Relaxed surfaces of PtCo3Ni4 (P4/mmm)

Miller indices refer to the conventional cell with roughly a = 5.0 Å, c = 3.6 Å. A slab's termination, or an adsorbate's site, needn't be the most stable one. Unless it was free, the lattice is the bulk crystal's, which may come from another functional.

A (201) slab (15 Co, 20 Ni and 5 Pt atoms, net moment 46.9 μB), relaxed in r2SCAN:
40
Lattice="4.9998 0 0 0 8.8226 0 0 0 22.5069" pbc="T T F"
Pt 0 5.993 7.077
Co 0 1.631 7.17
Ni 1.255 3.77 7.199
Ni 3.745 3.77 7.199
Co 2.5 5.992 7.2
Ni 1.286 8.223 7.169
Ni 3.713 8.223 7.169
Co 2.5 1.585 7.251
Co 0 4.579 9.143
Pt 0 0.163 9.197
Co 2.5 0.156 9.184
Ni 1.289 2.394 9.187
Ni 3.711 2.394 9.187
Co 2.5 4.576 9.189
Ni 1.275 6.758 9.215
Ni 3.724 6.758 9.215
Ni 1.276 5.379 11.219
Ni 3.724 5.379 11.219
Ni 1.276 0.933 11.288
Ni 3.724 0.933 11.288
Pt 0 3.156 11.253
Co 2.5 3.156 11.253
Co 0 7.567 11.253
Co 2.5 7.567 11.253
Co 2.5 1.736 13.317
Ni 1.289 3.918 13.32
Ni 3.711 3.918 13.32
Pt 0 6.149 13.31
Co 2.5 6.156 13.322
Ni 1.275 8.377 13.292
Ni 3.724 8.377 13.292
Co 0 1.733 13.364
Co 2.5 0.32 15.307
Ni 1.255 2.542 15.308
Ni 3.745 2.542 15.308
Co 0 4.681 15.337
Co 2.5 4.726 15.256
Ni 1.286 6.912 15.338
Ni 3.713 6.912 15.338
Pt 0 0.319 15.43

A (101) slab (24 Co, 32 Ni and 8 Pt atoms, net moment 74.9 μB), relaxed in r2SCAN:
64
Lattice="4.9998 0 0 0 12.3625 0 0 0 25.9795" pbc="T T F"
Co 2.5 10.36 7.298
Co 0 10.538 7.262
Ni 1.26 0.076 7.94
Ni 3.739 0.076 7.94
Ni 1.285 6.261 8.033
Ni 3.715 6.261 8.033
Pt 0 8.357 8.408
Pt 0 2.17 8.555
Co 2.5 8.285 8.593
Co 2.5 2.139 8.661
Ni 1.289 4.229 9.301
Ni 3.71 4.229 9.301
Ni 1.287 10.421 9.335
Ni 3.713 10.421 9.335
Co 0 0.145 10.034
Co 0 6.307 10.035
Co 2.5 0.131 10.082
Co 2.5 6.281 10.096
Ni 1.275 2.172 10.818
Ni 3.724 2.172 10.818
Ni 1.265 8.352 10.784
Ni 3.735 8.352 10.784
Pt 0 4.283 11.51
Co 2.5 4.266 11.5
Co 2.5 10.442 11.519
Pt 0 10.464 11.526
Ni 1.282 0.196 12.242
Ni 3.718 0.196 12.242
Ni 1.278 6.383 12.251
Ni 3.721 6.383 12.251
Co 0 2.262 13.002
Co 2.5 2.254 12.999
Co 0 8.424 12.978
Co 2.5 8.431 12.981
Ni 1.278 4.303 13.728
Ni 3.721 4.303 13.728
Ni 1.282 10.49 13.738
Ni 3.718 10.49 13.738
Pt 0 0.221 14.454
Co 2.5 0.244 14.46
Pt 0 6.403 14.47
Co 2.5 6.42 14.48
Ni 1.265 2.334 15.195
Ni 3.735 2.334 15.195
Ni 1.275 8.514 15.161
Ni 3.724 8.514 15.161
Co 0 4.379 15.944
Co 2.5 4.405 15.883
Co 0 10.541 15.946
Co 2.5 10.554 15.898
Ni 1.287 0.264 16.644
Ni 3.713 0.264 16.644
Ni 1.289 6.457 16.679
Ni 3.71 6.457 16.679
Co 2.5 8.547 17.319
Co 2.5 2.401 17.386
Pt 0 8.515 17.425
Pt 0 2.329 17.571
Ni 1.285 4.425 17.946
Ni 3.715 4.425 17.946
Ni 1.26 10.61 18.039
Ni 3.739 10.61 18.039
Co 0 0.148 18.717
Co 2.5 0.326 18.681

A (100) slab (18 Co, 24 Ni and 6 Pt atoms, net moment 56.5 μB), relaxed in r2SCAN:
48
Lattice="4.9998 0 0 0 7.2692 0 0 0 29.2193" pbc="T T F"
Pt 0 0 7.167
Co 2.5 0 7.331
Ni 1.245 1.827 8.444
Ni 3.755 1.827 8.444
Ni 1.245 5.442 8.444
Ni 3.755 5.442 8.444
Co 0 3.635 9.548
Co 0 0 9.59
Co 2.5 3.635 9.585
Co 2.5 0 9.66
Ni 1.282 1.825 10.847
Ni 3.718 1.825 10.847
Ni 1.282 5.445 10.847
Ni 3.718 5.445 10.847
Pt 0 0 12.107
Co 2.5 0 12.129
Pt 0 3.635 12.096
Co 2.5 3.635 12.103
Ni 1.279 1.814 13.388
Ni 3.721 1.814 13.388
Ni 1.279 5.455 13.388
Ni 3.721 5.455 13.388
Co 0 0 14.627
Co 2.5 0 14.63
Co 0 3.635 14.593
Co 2.5 3.635 14.59
Ni 1.279 1.821 15.831
Ni 3.721 1.821 15.831
Ni 1.279 5.448 15.831
Ni 3.721 5.448 15.831
Pt 0 0 17.123
Co 2.5 0 17.117
Pt 0 3.635 17.113
Co 2.5 3.635 17.09
Ni 1.282 1.81 18.372
Ni 3.718 1.81 18.372
Ni 1.282 5.459 18.372
Ni 3.718 5.459 18.372
Co 2.5 0 19.635
Co 0 3.635 19.629
Co 2.5 3.635 19.56
Co 0 0 19.672
Ni 1.245 1.807 20.775
Ni 3.755 1.807 20.775
Ni 1.245 5.462 20.775
Ni 3.755 5.462 20.775
Co 2.5 3.635 21.888
Pt 0 3.635 22.052

A (110) slab (9 Co, 12 Ni and 3 Pt atoms, net moment 28.4 μB), relaxed in r2SCAN with the first 8 atoms held:
24
Lattice="3.6346 0 0 0 7.0708 0 0 0 23.0996" pbc="T T F"
Ni 1.817 3.535 10.645
Ni 1.817 0 10.728
Co 0 1.768 10.687
Co 0 5.303 10.687
Co 0 0 12.454
Ni 1.817 1.726 12.454
Pt 0 3.535 12.454
Ni 1.817 5.344 12.454
Ni 1.817 0 7.142
Co 0 1.886 7.16
Co 0 5.185 7.16
Ni 1.817 3.535 7.274
Pt 0 0 8.845
Ni 1.817 1.813 8.918
Ni 1.817 5.258 8.918
Co 0 3.535 8.952
Ni 1.817 0 14.223
Ni 1.817 3.535 14.231
Co 0 1.729 14.268
Co 0 5.341 14.268
Ni 1.817 1.834 15.886
Co 0 3.535 15.865
Ni 1.817 5.237 15.886
Pt 0 0 16.06
